Relaxed structures from a DFT study of these cases:
- an inhibitor layer of HCOOH (bound by HCOOH → CHO2* + ½ H2) on bare Mo(110)
- a full inhibitor layer of HCOOH (bound by HCOOH → CHO2* + ½ H2) on bare Mo(110)

They can include metastable forms and reference structures, such as a clean host or a free molecule. Learned potentials proposed many of the starting structures, and made any amorphous part.

A slab (C10H10Mo88O20), relaxed in r2SCAN+rVV10 with the first 44 atoms held:
128
Lattice="12.9631 0 0 -6.1003 11.8623 0 0 0 22.5" pbc="T T F"
Mo 6.482 0 6
Mo 9.15 0.539 6
Mo 11.819 1.078 6
Mo 1.525 1.618 6
Mo 4.194 2.157 6
Mo 6.863 2.696 6
Mo 9.532 3.235 6
Mo -0.762 3.774 6
Mo 1.906 4.314 6
Mo 4.575 4.853 6
Mo 7.244 5.392 6
Mo -3.05 5.931 6
Mo -0.381 6.47 6
Mo 2.288 7.01 6
Mo 4.957 7.549 6
Mo 7.625 8.088 6
Mo -2.669 8.627 6
Mo 0 9.166 6
Mo 2.669 9.706 6
Mo 5.338 10.245 6
Mo -4.957 10.784 6
Mo -2.288 11.323 6
Mo 0 0 8.223
Mo 2.669 0.539 8.223
Mo 5.338 1.078 8.223
Mo 8.007 1.618 8.223
Mo 10.676 2.157 8.223
Mo 0.381 2.696 8.223
Mo 3.05 3.235 8.223
Mo 5.719 3.774 8.223
Mo 8.388 4.314 8.223
Mo -1.906 4.853 8.223
Mo 0.763 5.392 8.223
Mo 3.431 5.931 8.223
Mo 6.1 6.47 8.223
Mo 8.769 7.01 8.223
Mo -1.525 7.549 8.223
Mo 1.144 8.088 8.223
Mo 3.813 8.627 8.223
Mo 6.482 9.166 8.223
Mo -3.813 9.706 8.223
Mo -1.144 10.245 8.223
Mo 1.525 10.784 8.223
Mo 4.194 11.323 8.223
Mo 11.827 1.07 10.443
Mo 1.547 1.63 10.444
Mo 4.217 2.173 10.442
Mo 4.575 4.861 10.449
Mo 9.911 5.928 10.45
Mo -0.379 6.474 10.45
Mo 4.957 7.54 10.449
Mo 5.315 10.229 10.442
Mo -4.978 10.771 10.444
Mo -2.296 11.332 10.443
Mo 9.146 0.544 10.455
Mo 6.86 2.696 10.452
Mo 9.543 3.224 10.455
Mo -0.763 3.772 10.458
Mo 1.906 4.311 10.453
Mo 7.254 5.384 10.45
Mo 2.278 7.017 10.45
Mo 7.626 8.091 10.453
Mo -2.668 8.629 10.458
Mo -0.011 9.177 10.455
Mo 2.671 9.706 10.452
Mo 0.386 11.858 10.455
Mo 0.007 0.017 12.525
Mo 2.662 0.522 12.525
Mo 5.283 1.077 12.625
Mo 8.047 1.614 12.641
Mo 0.408 2.669 12.639
Mo 3.032 3.25 12.627
Mo 5.731 3.752 12.64
Mo 8.351 4.301 12.634
Mo -1.866 4.849 12.634
Mo 0.751 5.417 12.636
Mo 3.452 5.922 12.627
Mo 6.08 6.48 12.626
Mo 8.781 6.984 12.636
Mo -1.565 7.552 12.634
Mo 1.181 8.1 12.634
Mo 3.801 8.649 12.64
Mo 6.5 9.151 12.627
Mo -3.84 9.733 12.639
Mo 1.484 10.787 12.641
Mo 4.249 11.324 12.625
Mo 10.678 2.145 12.661
Mo -1.146 10.256 12.661
O 5.215 1.286 14.73
O 8.008 1.37 14.729
O 10.771 2.409 14.727
O 0.596 2.775 14.743
O 2.802 3.086 14.732
O 5.589 3.488 14.719
O 8.332 4.531 14.728
O -1.865 4.619 14.728
O 0.883 5.66 14.719
O 3.667 6.014 14.722
O 5.865 6.388 14.722
O 8.649 6.742 14.719
O -1.566 7.783 14.728
O 1.2 7.87 14.728
O 3.943 8.913 14.719
O 6.729 9.314 14.732
O -4.028 9.627 14.743
O -1.239 9.993 14.727
O 1.524 11.031 14.729
O 4.316 11.116 14.73
C 7.816 0.27 15.308
C 5.373 2.396 15.304
C 1.696 2.968 15.32
C 10.952 3.51 15.307
C 8.462 5.642 15.302
C 4.766 6.201 15.304
C 1.071 6.759 15.302
C -1.42 8.891 15.307
C 7.836 9.432 15.32
C 4.159 10.006 15.304
H 7.816 0.27 16.405
H 5.321 2.412 16.399
H 1.694 3.02 16.416
H 10.978 3.503 16.403
H 8.414 5.655 16.397
H 4.766 6.201 16.401
H 1.119 6.746 16.397
H -1.446 8.898 16.403
H 7.838 9.38 16.415
H 4.21 9.99 16.399
